Relaxed structures from a DFT study of randomly placed interstitial H atoms in TiSi2 (Fddd); 6.2 per 100 lattice sites

They can include metastable forms, forms that only their symmetry keeps from distorting, and reference structures, such as a clean host or a free molecule. Many lattices were held, and may come from another functional. Learned potentials proposed many of the starting structures, and made any amorphous part.

A periodic cell (13 H, 140 Si and 70 Ti atoms), relaxed in PBEsol with the lattice free:
223
Lattice="-4.7823 -12.3392 4.2632 4.7721 4.1213 12.8023 -11.9199 8.2155 4.2724" pbc="T T T"
Si -1.196 -3.409 2.135
Ti -3.576 -2.058 2.131
Si -1.197 -0.739 2.171
Si -3.564 0.875 2.191
Si -4.801 -10.977 4.25
Si -2.386 -7.048 4.23
Ti -4.775 -8.228 4.258
Si -4.818 -5.271 4.316
Ti -7.165 -4.106 4.273
Ti -2.398 -4.117 4.272
Si -4.79 -2.715 4.258
Si -7.144 -1.319 4.272
Si -2.401 -1.339 4.283
Ti -4.766 0.008 4.269
Ti 0.009 -0.007 4.306
Si -7.151 1.335 4.262
Si -2.382 1.312 4.296
Si -9.546 2.743 4.277
Si -4.748 2.774 4.264
Ti -7.131 4.093 4.256
Si -9.511 5.414 4.29
H -2.213 -5.621 5.317
H 1.355 0.518 5.425
H -10.899 7.688 5.397
Ti -5.979 -10.297 6.383
Si -8.325 -8.895 6.407
Si -3.602 -8.899 6.421
Si -5.979 -7.499 6.389
Ti -8.374 -6.154 6.414
Ti -3.59 -6.161 6.381
Si -6.008 -4.825 6.437
Si -1.105 -4.723 6.417
Si -8.324 -3.387 6.427
Si -3.614 -3.368 6.396
Ti -10.737 -2.06 6.397
Ti -5.969 -2.053 6.409
Ti -1.198 -2.047 6.415
Si -13.103 -0.751 6.394
Si -8.339 -0.701 6.397
Si -3.592 -0.707 6.413
Si -10.727 0.713 6.426
Si -5.961 0.712 6.402
Si -1.219 0.712 6.432
Ti -13.126 2.034 6.413
Ti -8.333 2.057 6.389
Ti -3.575 2.053 6.411
Ti 1.19 2.063 6.406
Si -10.741 3.366 6.389
Si -5.924 3.374 6.393
Si -1.231 3.394 6.441
Si -8.229 4.723 6.382
Si -3.565 4.821 6.419
Ti -10.74 6.156 6.42
Ti -5.958 6.159 6.423
Si -10.713 -7.421 6.456
Si -10.765 -4.922 6.468
H -9.354 5.591 7.466
Si -4.896 -9.634 8.516
Ti -7.146 -8.223 8.545
Si -4.802 -6.847 8.51
Si -2.349 -5.422 8.491
Ti -9.541 -4.123 8.542
Ti -4.784 -4.099 8.528
Ti 0.006 -4.094 8.546
Si -11.92 -2.797 8.535
Si -7.154 -2.767 8.546
Si -2.421 -2.785 8.52
Si -14.311 -1.392 8.546
Si -9.51 -1.386 8.509
Si -4.792 -1.327 8.536
Ti -7.168 0.004 8.537
Ti -2.4 0.004 8.546
Si -4.782 1.343 8.537
Si -0.003 1.344 8.539
Si -9.449 1.406 8.513
Si -11.914 2.775 8.516
Si -7.123 2.778 8.527
Si -2.41 2.761 8.55
Si 2.386 2.765 8.546
Ti -9.537 4.097 8.524
Ti -4.771 4.113 8.541
Si -2.386 5.441 8.541
Ti -2.39 -8.215 8.57
Si -9.518 -6.892 8.578
Si -11.944 -5.474 8.567
Si -7.171 -5.449 8.557
Ti -14.318 -4.124 8.573
Si -0.035 -1.315 8.578
Ti -11.942 -0.014 8.565
Ti 0.002 4.097 8.556
Si -11.948 5.433 8.553
Si -7.121 5.45 8.566
Si -9.526 6.996 8.568
H -3.78 -8.773 9.608
H -10.563 0.529 9.635
Si -3.647 -5.031 10.567
Si -1.134 -3.085 10.606
Ti -5.961 -6.18 10.676
Ti -1.217 -6.209 10.662
Si -13.075 -4.801 10.669
Si -8.35 -4.828 10.681
Si -10.726 -3.449 10.679
Si -5.976 -3.38 10.678
Ti -13.109 -2.056 10.671
Ti -8.357 -2.051 10.674
Ti -3.567 -2 10.654
Ti 1.195 -2.044 10.685
Si -10.737 -0.889 10.722
Si -5.975 -0.691 10.671
Si -1.202 -0.597 10.687
Si -13.115 0.682 10.718
Si -8.32 0.723 10.693
Si -3.598 0.748 10.667
Si 1.194 0.719 10.67
Ti -10.74 2.055 10.666
Ti -5.968 2.061 10.676
Ti -1.204 2.069 10.655
Si -8.333 3.397 10.666
Si -3.592 3.408 10.679
Si 1.191 3.399 10.698
Si -10.7 4.794 10.677
Si -5.962 4.817 10.676
Si -1.202 4.783 10.664
Ti -8.356 6.173 10.678
Ti -3.585 6.163 10.663
Si -5.956 7.503 10.686
Si -8.298 8.925 10.73
Si -3.563 -7.46 10.768
Si -15.483 -3.231 10.754
Si -10.756 7.324 10.764
H -1.426 -4.555 11.322
H -3.509 -3.62 11.453
Si -9.547 -5.459 12.807
Si -4.784 -5.51 12.816
Si 0.03 -5.491 12.809
Ti -11.939 -4.124 12.822
Ti -7.155 -4.117 12.831
Ti -2.39 -4.102 12.771
Si -9.548 -2.778 12.816
Si 0.021 -2.759 12.836
Si -14.183 -2.7 12.828
Si -4.742 -2.628 12.794
Si -11.917 -1.314 12.838
Si -7.181 -1.309 12.806
Si -2.363 -1.291 12.813
Ti -9.544 -0.006 12.807
Ti -4.774 0.017 12.809
Ti 0.004 0.011 12.814
Si -11.905 1.34 12.813
Si -7.153 1.349 12.82
Si -2.41 1.347 12.79
Si 2.384 1.309 12.797
Si -0.081 2.69 12.782
Si -9.531 2.765 12.798
Si -4.78 2.775 12.808
Ti -7.161 4.111 12.803
Ti -2.381 4.108 12.81
Ti 2.397 4.122 12.835
Si -9.532 5.442 12.828
Si -4.806 5.434 12.803
Si -0.006 5.469 12.78
Si -2.531 6.785 12.825
Si -7.155 6.875 12.812
Ti -9.541 8.212 12.823
Ti -4.765 8.219 12.821
Si -7.132 9.562 12.833
Si -2.366 -6.907 12.853
H -5.797 -3.583 13.931
H 1.022 3.577 13.905
H -1.369 7.663 13.863
Si -1.199 -7.522 14.95
Ti -3.594 -6.155 14.941
Si -1.211 -4.851 14.923
Si 1.246 -3.479 14.883
Si -8.386 -3.399 14.947
Si -3.56 -3.371 14.94
Ti -5.971 -2.042 14.939
Si -8.36 -0.713 14.945
Si -3.578 -0.69 14.94
Si 1.216 -0.687 14.918
Si -1.203 0.728 14.932
Ti -8.355 2.055 14.944
Ti -3.565 2.077 14.924
Si -10.725 3.388 14.929
Si -5.965 3.407 14.935
Si -8.335 4.825 14.94
Si -3.589 4.824 14.938
Ti -5.962 6.168 14.947
Ti -1.181 6.165 14.932
Si -8.34 7.504 14.943
Ti -8.352 10.266 14.935
Si -6.012 -4.986 15.025
Ti -10.736 -2.065 14.957
Ti -1.204 -2.043 14.96
Si -13.094 -0.74 14.975
Si -10.726 0.695 14.951
Si -5.958 0.734 14.959
Si -1.214 3.404 14.953
Si -3.616 7.514 14.973
Si -5.955 8.931 14.952
H 0.166 -2.571 16.04
Si -7.188 -2.749 17.044
Si -4.676 1.442 17.045
Si -7.22 10.912 17.049
Si -2.398 -5.434 17.059
Ti -4.769 -4.103 17.078
Si -2.409 -2.758 17.089
Si -4.755 -1.361 17.05
Si -9.548 -1.347 17.088
Ti -11.922 -0.016 17.094
Ti -7.165 -0.004 17.09
Si -9.539 1.327 17.078
Si -7.162 2.79 17.06
Ti -9.529 4.093 17.053
Ti -4.774 4.118 17.076
Si -7.155 5.45 17.081
Si -9.52 6.868 17.075
Ti -7.149 8.22 17.076
H -5.783 0.569 18.131
Ti -8.34 -2.068 19.214
Si -10.74 -0.733 19.235
Si -8.378 0.711 19.221
Ti -10.734 2.044 19.215

A periodic cell (13 H, 140 Si and 70 Ti atoms), relaxed in PBEsol with the lattice free:
223
Lattice="-4.7779 -12.3288 4.2623 4.7711 4.1176 12.8027 -11.922 8.2139 4.2723" pbc="T T T"
Si -1.196 -3.405 2.132
Ti -3.576 -2.055 2.127
Si -1.196 -0.738 2.167
Si -3.563 0.874 2.188
Si -4.798 -10.969 4.249
Si -2.385 -7.042 4.223
Ti -4.774 -8.223 4.251
Si -4.817 -5.263 4.311
Ti -7.164 -4.101 4.27
Ti -2.398 -4.112 4.268
Si -4.79 -2.709 4.254
Si -7.143 -1.314 4.269
Si -2.402 -1.335 4.278
Ti -4.766 0.01 4.266
Ti 0.009 -0.005 4.304
Si -7.152 1.338 4.26
Si -2.381 1.316 4.294
Si -9.548 2.744 4.273
Si -4.749 2.774 4.261
Ti -7.132 4.092 4.255
Si -9.512 5.413 4.289
H -2.216 -5.616 5.309
H 1.352 0.525 5.424
H -10.901 7.687 5.397
Ti -5.974 -10.286 6.381
Si -8.321 -8.886 6.403
Si -3.598 -8.886 6.416
Si -5.975 -7.491 6.386
Ti -3.589 -6.156 6.372
Ti -8.371 -6.148 6.41
Si -6.006 -4.819 6.434
Si -1.105 -4.718 6.414
Si -8.325 -3.383 6.421
Si -3.613 -3.364 6.392
Ti -10.736 -2.054 6.393
Ti -5.968 -2.048 6.406
Ti -1.197 -2.043 6.408
Si -13.102 -0.745 6.392
Si -8.338 -0.696 6.395
Si -3.592 -0.703 6.411
Si -10.727 0.716 6.423
Si -5.96 0.715 6.4
Si -1.219 0.715 6.429
Ti -13.127 2.039 6.408
Ti -8.333 2.059 6.386
Ti -3.575 2.054 6.408
Ti 1.191 2.069 6.404
Si -10.745 3.368 6.387
Si -5.923 3.373 6.391
Si -1.229 3.398 6.436
Si -8.229 4.723 6.381
Si -3.564 4.82 6.415
Ti -10.741 6.156 6.418
Ti -5.959 6.157 6.422
Si -10.709 -7.413 6.452
Si -10.763 -4.915 6.466
H -9.355 5.594 7.463
Si -4.886 -9.616 8.511
Ti -7.143 -8.213 8.54
Si -4.796 -6.832 8.507
Si -2.349 -5.419 8.48
Ti -9.54 -4.116 8.539
Ti -4.783 -4.091 8.527
Ti 0.006 -4.093 8.545
Si -11.916 -2.79 8.533
Si -7.16 -2.757 8.539
Si -2.424 -2.771 8.509
Si -14.309 -1.388 8.548
Si -9.513 -1.38 8.506
Si -4.789 -1.325 8.539
Ti -7.167 0.007 8.534
Ti -2.399 0.004 8.544
Si -4.78 1.343 8.535
Si -0.002 1.341 8.534
Si -9.448 1.41 8.51
Si -11.915 2.776 8.513
Si -7.123 2.779 8.526
Si -2.406 2.759 8.545
Si 2.385 2.766 8.542
Ti -9.538 4.098 8.521
Ti -4.769 4.113 8.539
Ti 0.006 4.097 8.548
Si -11.949 5.436 8.55
Si -2.383 5.44 8.536
Ti -2.39 -8.203 8.566
Si -9.517 -6.883 8.574
Si -11.941 -5.467 8.565
Si -7.169 -5.442 8.551
Ti -14.317 -4.116 8.57
Si -0.04 -1.323 8.577
Ti -11.942 -0.008 8.562
Si -7.122 5.449 8.564
Si -9.53 6.996 8.567
H -3.771 -8.744 9.626
H -10.563 0.533 9.631
Si -3.591 -4.931 10.57
Si -1.183 -3.198 10.606
Ti -5.95 -6.161 10.67
Ti -1.214 -6.161 10.668
Si -13.073 -4.792 10.667
Si -8.349 -4.823 10.677
Si -10.725 -3.442 10.676
Si -5.998 -3.377 10.665
Ti 1.183 -2.055 10.68
Ti -13.107 -2.049 10.668
Ti -8.361 -2.045 10.671
Ti -3.571 -2.03 10.659
Si -10.737 -0.882 10.721
Si -5.978 -0.693 10.669
Si -1.204 -0.643 10.682
Si -13.117 0.69 10.715
Si -8.321 0.726 10.69
Si -3.598 0.736 10.664
Si 1.189 0.712 10.665
Ti -10.74 2.057 10.663
Ti -5.968 2.06 10.674
Ti -1.205 2.056 10.652
Si -8.333 3.402 10.662
Si -3.592 3.401 10.675
Si 1.188 3.392 10.695
Si -10.701 4.796 10.673
Si -5.962 4.816 10.674
Si -1.202 4.77 10.658
Ti -8.358 6.174 10.676
Ti -3.586 6.158 10.66
Si -5.958 7.5 10.684
Si -8.302 8.929 10.726
Si -3.568 -7.401 10.752
Si -15.481 -3.223 10.753
Si -10.759 7.327 10.763
H -1.016 -4.631 11.681
H -3.756 -3.564 11.678
Si -2.369 -6.912 12.845
Si -9.544 -5.451 12.804
Si -4.778 -5.512 12.811
Si 0.087 -5.533 12.812
Ti -11.938 -4.115 12.82
Ti -7.15 -4.109 12.829
Ti -2.394 -4.1 12.763
Si -9.548 -2.77 12.813
Si -14.182 -2.686 12.825
Si 0.021 -2.728 12.836
Si -4.796 -2.587 12.793
Si -11.917 -1.302 12.835
Si -7.194 -1.299 12.806
Si -2.367 -1.292 12.809
Ti -9.546 0.002 12.806
Ti -4.777 0.022 12.808
Ti -0.001 0.01 12.808
Si -11.909 1.349 12.816
Si -2.411 1.343 12.788
Si 2.38 1.306 12.793
Si -7.152 1.352 12.817
Si -0.084 2.686 12.777
Si -9.524 2.764 12.79
Si -4.78 2.775 12.804
Ti -7.161 4.112 12.8
Ti -2.382 4.106 12.807
Ti 2.394 4.118 12.833
Si -9.534 5.444 12.824
Si -4.807 5.432 12.801
Si -0.007 5.464 12.776
Si -2.533 6.781 12.822
Si -7.156 6.873 12.809
Ti -9.542 8.211 12.819
Ti -4.769 8.214 12.821
Si -7.137 9.559 12.83
H 1.018 3.577 13.902
H -1.372 7.656 13.86
H -5.812 -3.596 13.954
Si -1.199 -7.517 14.948
Ti -3.59 -6.15 14.936
Si -1.206 -4.847 14.909
Si 1.245 -3.472 14.879
Si -8.389 -3.393 14.945
Si -3.564 -3.368 14.93
Ti -5.975 -2.036 14.943
Si -8.363 -0.71 14.944
Si -3.579 -0.685 14.94
Si 1.214 -0.686 14.914
Si -1.204 0.728 14.931
Ti -8.351 2.055 14.94
Ti -3.566 2.078 14.921
Si -10.697 3.389 14.912
Si -5.966 3.407 14.932
Si -1.214 3.402 14.949
Si -8.336 4.826 14.936
Si -3.589 4.823 14.937
Ti -5.965 6.166 14.944
Ti -1.182 6.161 14.93
Si -8.345 7.501 14.938
Ti -8.356 10.26 14.933
Si -6.007 -4.993 15.023
Ti -10.736 -2.056 14.954
Ti -1.206 -2.041 14.956
Si -13.094 -0.718 14.97
Si -10.725 0.706 14.95
Si -5.958 0.738 14.958
Si -3.618 7.51 14.972
Si -5.959 8.927 14.95
H 0.161 -2.567 16.04
Si -7.186 -2.747 17.044
Si -4.754 -1.357 17.049
Si -4.675 1.446 17.041
Ti -9.535 4.094 17.049
Si -7.224 10.905 17.046
Si -2.393 -5.427 17.054
Ti -4.768 -4.098 17.075
Si -2.409 -2.758 17.083
Si -9.549 -1.346 17.087
Ti -11.921 -0.009 17.092
Ti -7.163 -0.003 17.089
Si -9.521 1.316 17.079
Si -7.163 2.791 17.057
Ti -4.776 4.117 17.073
Si -7.157 5.448 17.079
Si -9.524 6.867 17.068
Ti -7.153 8.215 17.073
H -5.78 0.571 18.128
Ti -8.338 -2.064 19.213
Si -10.74 -0.73 19.234
Si -8.373 0.714 19.223
Ti -10.728 2.044 19.221

A periodic cell (13 H, 140 Si and 70 Ti atoms), relaxed in PBEsol with the lattice free:
223
Lattice="-11.9279 -4.1143 0.0038 2.3783 -12.3294 8.5364 -2.3844 8.2137 12.7976" pbc="T T T"
Ti -10.755 -6.154 2.112
Si -8.346 -4.824 2.13
Si -5.971 -3.412 2.135
Ti -8.353 -2.059 2.127
Ti -3.557 -2.068 2.139
Si -5.954 -0.74 2.135
Si -10.698 -3.388 2.166
Si -1.239 -0.782 2.242
Si -1.239 -3.347 2.254
Si -2.439 -6.83 4.233
Si 0.007 -5.265 4.21
Ti -9.553 -8.209 4.28
Si -7.173 -6.867 4.258
Si -4.804 -5.452 4.283
Si -9.548 -5.439 4.271
Ti -11.928 -4.107 4.286
Ti -7.163 -4.122 4.265
Ti -2.397 -4.118 4.303
Si -9.53 -2.774 4.277
Si -4.776 -2.78 4.27
Si 0.031 -2.717 4.311
Si -11.928 -1.386 4.286
Si -7.141 -1.408 4.25
Si -2.435 -1.342 4.324
Ti -4.79 0.001 4.288
Si -2.376 1.344 4.281
H -0.154 -6.708 5.282
H -8.177 0.503 5.397
Si -8.337 -11.598 6.391
Ti -10.743 -10.254 6.394
Ti -5.968 -10.285 6.375
Si 1.207 -9.067 6.37
Si -8.346 -8.92 6.402
Si -3.758 -8.81 6.444
Si -10.724 -7.489 6.431
Si -6.016 -7.476 6.384
Si -1.314 -7.541 6.392
Ti -8.356 -6.166 6.399
Ti -3.576 -6.147 6.4
Si -10.738 -4.819 6.412
Si -5.973 -4.81 6.409
Si -1.216 -4.773 6.439
Si -8.352 -3.456 6.403
Si -3.594 -3.379 6.416
Ti -10.731 -2.067 6.411
Ti -5.976 -2.055 6.401
Ti -1.197 -2.044 6.416
Si -3.586 -0.699 6.422
Si -10.744 0.666 6.433
Si -5.919 0.685 6.448
Si -1.196 0.703 6.411
Ti -3.586 2.057 6.399
Si -1.194 3.377 6.412
Si -8.365 -0.906 6.472
H -2.591 -9.75 7.464
H 0.991 -7.647 7.458
Si -9.444 -15.004 8.508
Si -7.144 -13.658 8.533
Si -2.403 -13.74 8.543
Ti -9.55 -12.331 8.517
Ti -4.779 -12.343 8.547
Si -7.204 -11 8.516
Si -4.929 -9.667 8.542
Si -9.539 -9.523 8.547
Ti -7.159 -8.218 8.541
Si -9.535 -6.865 8.544
Si -4.812 -6.825 8.507
Si -0.121 -6.767 8.541
Si -11.929 -5.457 8.543
Si -7.169 -5.447 8.538
Ti -9.543 -4.116 8.543
Ti -4.781 -4.101 8.54
Ti 0.001 -4.098 8.548
Si -11.933 -2.773 8.539
Si -7.159 -2.775 8.543
Si -2.384 -2.752 8.541
Si -4.769 -1.358 8.528
Ti -11.926 -0.016 8.547
Ti -7.159 -0.01 8.534
Ti -2.384 -0.004 8.538
Si -9.525 1.326 8.529
Si -4.75 1.346 8.543
Si -7.141 2.765 8.508
Si -2.386 2.758 8.539
Ti -0.016 -12.356 8.581
Si -2.376 -11.188 8.552
Si -0.027 -9.578 8.575
Ti -2.39 -8.215 8.559
Si -2.428 -5.405 8.551
Si -9.574 -1.353 8.574
Ti -4.745 4.108 8.554
H 1.37 -11.773 9.619
H -3.785 -8.763 9.601
Si -6.013 -11.612 10.648
Ti -3.57 -10.278 10.632
Si 1.147 -7.478 10.62
Si -5.937 -0.725 10.631
Ti -5.977 2.034 10.639
Si -8.355 -13.053 10.672
Si -1.208 -11.599 10.72
Ti -8.363 -10.28 10.661
Ti 1.198 -10.27 10.67
Si -10.738 -8.932 10.684
Si -6.003 -8.923 10.692
Si -1.176 -8.931 10.681
Si -8.357 -7.504 10.67
Si -3.571 -7.344 10.728
Ti -10.738 -6.17 10.665
Ti -5.959 -6.167 10.663
Ti -1.218 -6.152 10.683
Si -8.344 -4.822 10.666
Si -3.59 -4.771 10.675
Si -10.746 -3.417 10.659
Si -5.97 -3.393 10.676
Si -1.195 -3.394 10.674
Ti -8.347 -2.064 10.669
Ti -3.578 -2.052 10.66
Si -10.737 -0.719 10.678
Si -1.187 -0.713 10.659
Si -13.11 0.696 10.676
Si -8.355 0.694 10.655
Si -3.574 0.698 10.664
Ti -10.726 2.037 10.652
Ti -1.194 2.047 10.664
Si -8.34 3.372 10.668
Si -3.582 3.374 10.685
Si -5.973 4.784 10.66
Ti -3.569 6.148 10.655
Si -9.565 -11.151 12.737
Si -4.721 -11.091 12.68
Si -7.141 -1.201 12.738
Si -2.337 6.997 12.692
Ti -7.16 -12.329 12.829
Si -7.179 -9.547 12.779
Si -2.353 -9.546 12.779
Ti -9.536 -8.222 12.814
Ti -4.767 -8.223 12.81
Ti 0.008 -8.218 12.805
Si -7.147 -6.88 12.792
Si -2.354 -6.877 12.84
Si -9.536 -5.47 12.779
Si -4.768 -5.447 12.805
Si -0.02 -5.44 12.796
Ti -11.928 -4.12 12.793
Ti -7.155 -4.123 12.809
Ti -2.384 -4.112 12.808
Si -9.57 -2.78 12.771
Si -4.749 -2.771 12.786
Si 0 -2.765 12.789
Si -11.916 -1.369 12.782
Si -2.371 -1.356 12.783
Ti -9.535 -0.016 12.804
Ti -4.774 -0.014 12.792
Si -11.889 1.323 12.794
Si -2.368 1.303 12.792
Si -7.193 1.36 12.786
Si -4.87 2.658 12.769
Si -9.55 2.757 12.796
Ti -11.94 4.099 12.801
Ti -7.15 4.088 12.806
Ti -2.377 4.097 12.812
Si -9.543 5.427 12.801
Si -4.811 5.447 12.76
H -9.37 -9.741 13.848
H -4.583 -9.74 13.846
H -7.326 -2.603 13.841
H -2.556 5.631 13.808
H -3.761 3.544 13.87
Ti -10.737 -10.294 14.915
Ti -5.979 -10.273 14.911
Si -10.752 -7.497 14.945
Si -5.954 -7.463 14.944
Ti -8.343 -6.171 14.919
Ti -3.579 -6.163 14.939
Si -10.718 -4.862 14.886
Si -5.946 -4.834 14.942
Si -1.196 -4.821 14.932
Si -8.446 -3.493 14.942
Si -3.587 -3.398 14.931
Ti -10.723 -2.065 14.919
Ti -1.188 -2.057 14.918
Ti -5.956 -2.047 14.911
Si -13.05 -0.753 14.918
Si -3.551 -0.737 14.902
Si -10.735 0.706 14.937
Si -5.983 0.708 14.911
Si -1.186 0.715 14.93
Ti -8.354 2.051 14.934
Ti -3.572 2.051 14.921
Si -8.261 -8.843 14.965
Si -3.48 -8.84 14.964
Si -1.164 -7.499 14.956
Si -8.373 -0.689 14.951
Si -6.005 3.377 14.963
Si -9.51 -9.59 17.03
Si -11.907 -5.28 16.978
Si -7.206 -2.779 17.009
Si -2.387 -2.813 17.028
Si -4.779 -1.186 17.029
Ti -7.137 -8.223 17.088
Si -9.502 -6.909 17.05
Si -4.759 -6.889 17.076
Si 0.018 -6.897 17.079
Si -7.156 -5.471 17.064
Si -2.379 -5.473 17.063
Ti -9.558 -4.13 17.071
Ti -4.77 -4.114 17.08
Ti 0.001 -4.137 17.065
Si -11.905 -2.726 17.061
Si -9.557 -1.342 17.063
Ti -7.161 -0.006 17.059
Ti -2.388 -0.029 17.067
H -12.049 -6.707 18.027
H -4.968 -2.6 18.151
Ti -10.73 -6.158 19.149
Si -10.667 -8.975 19.152
Si -8.342 -7.532 19.209
Ti -5.967 -6.194 19.198
Si -8.371 -4.871 19.195
Si -3.576 -4.892 19.203
Si -6.107 -3.551 19.177
Si -1.241 -3.494 19.241
Ti -3.542 -2.057 19.195

A periodic cell (13 H, 140 Si and 70 Ti atoms), relaxed in PBEsol with the lattice free:
223
Lattice="-11.9234 -0.0044 -4.2763 -2.3826 -12.3426 8.534 -2.3696 8.222 12.7951" pbc="T T T"
Si -8.317 -0.667 -2.154
Si -10.724 0.881 -2.187
Ti -10.731 -2.059 -2.132
H -10.551 -0.543 -1.095
Si -11.926 -5.461 -0.002
Ti -9.538 -4.108 -0.031
Si -11.948 -2.796 -0.006
Si -7.108 -2.757 0.032
Si -9.46 -1.423 0.046
Si -4.773 -1.351 0.011
Ti -11.937 0 -0.046
Ti -7.158 -0.007 -0.006
Ti -2.406 -0.021 0.04
Si -9.514 1.367 0.014
H -1.034 0.523 1.108
Si -13.135 -7.494 2.102
Ti -10.731 -6.18 2.123
Si -13.117 -4.833 2.136
Si -8.321 -4.832 2.095
Si -10.742 -3.444 2.104
Ti -13.1 -2.064 2.13
Ti -3.572 -2.06 2.143
Si -10.807 -0.658 2.08
Si -5.953 -0.723 2.13
Si -13.131 0.714 2.118
Si -8.34 0.678 2.11
Si -3.609 0.716 2.149
Ti -10.724 2.034 2.129
Si -5.935 -3.406 2.154
Ti -8.329 -2.081 2.17
Si -1.234 -0.893 2.184
Ti -5.962 2.038 2.157
H -9.704 -1.535 3.238
H -7.304 2.567 3.263
Si -11.933 -7.043 4.204
Si -9.485 -5.515 4.218
Si -11.903 -9.601 4.257
Ti -9.541 -8.234 4.265
Si -7.141 -6.892 4.271
Si -4.759 -5.447 4.276
Ti -11.904 -4.107 4.255
Ti -7.151 -4.127 4.263
Ti -2.38 -4.11 4.276
Si -9.506 -2.946 4.319
Si -4.755 -2.776 4.283
Si -7.112 -1.397 4.281
Si -11.952 -1.338 4.269
Si -2.417 -1.346 4.309
Ti -9.528 -0.006 4.254
Ti -4.775 -0.008 4.28
Si -7.131 1.16 4.335
Si -11.932 1.333 4.259
Si -2.393 1.33 4.254
Si -9.566 2.753 4.282
Si -4.736 2.762 4.276
Ti -11.93 4.087 4.272
Ti -7.155 4.1 4.257
H -11.74 -5.621 5.296
Si -8.337 -11.626 6.4
Ti -10.732 -10.291 6.404
Ti -5.953 -10.292 6.399
Si -13.123 -8.903 6.393
Si -8.34 -8.947 6.4
Si -3.602 -8.907 6.429
Si -10.7 -7.54 6.42
Si -5.966 -7.509 6.402
Ti -13.11 -6.175 6.367
Ti -8.337 -6.175 6.389
Ti -3.576 -6.164 6.406
Si -10.582 -4.752 6.374
Si -5.948 -4.83 6.4
Si -13.143 -3.384 6.361
Si -8.276 -3.376 6.433
Si -3.572 -3.407 6.407
Ti -10.729 -2.065 6.367
Ti -5.947 -2.062 6.418
Si -13.116 -0.701 6.394
Si -8.334 -0.724 6.408
Si -3.578 -0.711 6.417
Si -10.727 0.712 6.381
Si -5.926 0.717 6.44
Ti -8.333 2.049 6.392
Ti -3.569 2.043 6.407
Ti -13.105 2.054 6.395
Si -10.731 3.397 6.402
Si -5.949 3.388 6.386
Si -1.22 3.37 6.41
Si -13.118 4.811 6.384
Si -8.341 4.813 6.392
Ti -10.718 6.159 6.385
Si -11.879 -5.268 8.431
Si -7.16 -11.008 8.525
Si -2.337 -10.927 8.47
Si -14.318 -9.585 8.533
Si -9.526 -9.578 8.542
Si -4.796 -9.563 8.537
Ti -11.929 -8.249 8.509
Ti -7.148 -8.238 8.529
Ti -2.379 -8.221 8.529
Si -14.346 -6.916 8.484
Si -9.481 -6.903 8.516
Si -4.777 -6.882 8.53
Si -7.136 -5.466 8.522
Si -2.407 -5.452 8.531
Ti -14.293 -4.13 8.515
Ti -9.519 -4.106 8.534
Ti -4.762 -4.118 8.536
Si -2.394 -2.763 8.521
Si -11.971 -2.735 8.482
Si -9.597 -1.399 8.482
Si -4.75 -1.354 8.537
Si -14.308 -1.345 8.504
Ti -11.907 0.009 8.518
Ti -2.377 -0.002 8.534
Si -14.3 1.344 8.515
Si -4.748 1.342 8.55
Si -9.543 1.383 8.5
Si -11.92 2.774 8.53
Si -7.131 2.764 8.512
Si -2.387 2.756 8.545
Ti -14.301 4.097 8.513
Ti -9.534 4.117 8.521
Ti -4.764 4.098 8.529
Si -11.935 5.437 8.492
Si -7.15 5.441 8.531
Si -2.382 5.43 8.536
Si -14.28 6.833 8.51
Si -9.527 6.876 8.514
Si -7.11 -2.79 8.556
Ti -7.146 -0.001 8.559
H -12.065 -6.706 9.451
H -8.513 -0.528 9.643
Si -10.787 -8.917 10.636
Si -3.6 -7.513 10.644
Ti -10.736 -6.221 10.612
Si -13.208 -5.103 10.614
Si -8.323 -4.845 10.65
Si -10.673 -3.077 10.572
Ti -13.101 -2.007 10.638
Si -13.115 0.74 10.644
Si -13.126 3.395 10.647
Si -8.293 3.447 10.629
Si -10.729 4.99 10.599
Ti -3.57 -10.285 10.658
Si -5.96 -8.94 10.667
Si -13.206 -7.651 10.663
Si -8.31 -7.528 10.666
Ti -5.964 -6.173 10.67
Si -3.58 -4.827 10.673
Si -5.939 -3.408 10.682
Ti -8.329 -2.056 10.668
Ti -3.567 -2.062 10.668
Si -5.91 -0.72 10.67
Si -10.753 -0.613 10.681
Si -3.563 0.711 10.668
Si -8.297 0.886 10.722
Ti -10.702 2.061 10.66
Ti -5.952 2.056 10.665
Si -3.571 3.4 10.663
Si -5.945 4.821 10.663
Ti -8.343 6.168 10.665
Ti -3.566 6.16 10.668
Si -5.967 7.48 10.67
H -11.006 -4.567 11.244
H -12.869 -3.648 11.311
H -10.54 3.577 11.689
Ti -11.9 -4.123 12.749
Ti -4.761 -8.234 12.794
Si -11.936 -6.932 12.782
Si -7.13 -6.899 12.807
Si -14.33 -5.494 12.816
Si -9.506 -5.538 12.803
Si -4.766 -5.462 12.8
Ti -7.148 -4.127 12.799
Si -9.516 -2.958 12.759
Si -14.296 -2.756 12.79
Si -4.756 -2.776 12.8
Si -11.931 -1.324 12.798
Si -7.107 -1.332 12.796
Ti -14.291 -0.003 12.781
Ti -9.524 0.014 12.793
Ti -4.753 0 12.8
Si -11.929 1.337 12.786
Si -7.08 1.328 12.833
Si -9.425 2.7 12.82
Si -4.752 2.766 12.795
Ti -7.144 4.107 12.8
Si -4.766 5.433 12.793
H -9.361 -1.538 13.796
Si -5.952 -7.533 14.934
Ti -8.336 -6.2 14.931
Ti -3.575 -6.194 14.934
Si -10.719 -4.869 14.924
Si -5.949 -4.854 14.932
Si -15.474 -4.85 14.932
Si -8.331 -3.494 14.933
Si -13.094 -3.407 14.924
Si -3.572 -3.398 14.931
Ti -15.474 -2.051 14.889
Ti -10.709 -2.066 14.909
Si -13.099 -0.718 14.92
Si -3.535 -0.704 14.898
Si -8.327 -0.552 14.935
Si -10.741 0.738 14.931
Si -5.901 0.741 14.944
Ti -3.558 2.058 14.929
Si -5.941 3.403 14.933
Si -3.57 4.773 14.921
Ti -5.95 -2.066 14.956
Ti -8.313 2.057 14.951
H -7.307 -1.551 16.058
Si -4.719 -1.163 17.017
Si -7.146 -5.531 17.062
Ti -14.302 -4.117 17.052
Ti -9.522 -4.124 17.06
Ti -4.763 -4.128 17.076
Si -7.151 -2.968 17.118
Si -11.898 -2.789 17.063
Si -9.544 -1.349 17.067
Ti -7.119 -0.006 17.077
Si -4.749 1.402 17.071
H -4.921 -2.588 18.091
Si -6.001 -3.481 19.268
